Relaxed point defects in ReAlSi (P4/nmm)

Each is one defect in a periodic cell, named by the atoms that it adds and removes. Nearby atoms may have rearranged, and its site needn't be the most stable one. Unless it was free, the lattice is the bulk crystal's, which may come from another functional.

One Al vacancy (Al19Re20Si20, net moment 1.3 μB), relaxed in r2SCAN:
59
Lattice="-9.5207 -3.1736 0 6.3471 -3.1736 -8.0435 6.3471 -19.0414 -16.087" pbc="T T T"
Re 2.356 -22.989 -21.963
Re 5.573 -22.984 -21.963
Si 3.965 -21.432 -20.788
Si 7.128 -21.431 -20.792
Si 2.38 -19.835 -19.429
Si 5.542 -19.841 -19.44
Si 8.733 -19.846 -19.44
Re 7.141 -18.248 -18.345
Re 0.779 -21.422 -18.247
Re 3.981 -18.248 -18.247
Al 2.38 -19.835 -16.804
Al 2.379 -16.675 -16.806
Al -0.872 -19.911 -16.745
Al 5.63 -16.739 -16.745
Al 0.769 -18.267 -15.394
Al 3.984 -18.254 -15.359
Al 0.793 -15.074 -15.391
Al 3.986 -15.098 -15.394
Al 7.135 -15.092 -15.359
Re -0.804 -16.654 -13.942
Re 2.373 -16.671 -13.942
Re -0.786 -13.477 -13.942
Re 2.39 -13.495 -13.942
Re 5.554 -13.488 -13.93
Si 0.793 -15.074 -12.766
Si -2.389 -15.062 -12.749
Si 3.976 -15.087 -12.749
Si 0.806 -11.892 -12.749
Si 3.969 -11.891 -12.745
Si -0.799 -13.476 -11.397
Si 2.392 -13.482 -11.397
Si -0.793 -10.314 -11.385
Si 2.389 -10.305 -11.394
Si 5.544 -10.306 -11.394
Re -2.371 -11.905 -10.196
Re 0.794 -11.915 -10.203
Re 3.963 -11.91 -10.196
Re 0.784 -8.723 -10.196
Re 3.967 -8.727 -10.206
Al -3.953 -10.315 -8.762
Al -0.793 -10.314 -8.761
Al 2.366 -10.313 -8.762
Al 2.381 -7.126 -8.762
Al -0.869 -7.062 -8.701
Al 0.775 -8.703 -7.351
Al 3.991 -5.535 -7.351
Al -2.375 -8.71 -7.315
Al 0.776 -5.548 -7.315
Re -3.986 -7.165 -5.876
Re -0.769 -7.16 -5.876
Re 2.38 -3.967 -5.886
Si -2.38 -5.554 -4.802
Si -5.544 -5.555 -4.701
Si 0.783 -5.552 -4.701
Si -3.958 -3.976 -3.351
Si -0.802 -3.976 -3.351
Re -2.376 -2.371 -2.152
Re 0.793 -2.366 -2.16
Al -0.715 -0.718 -0.658
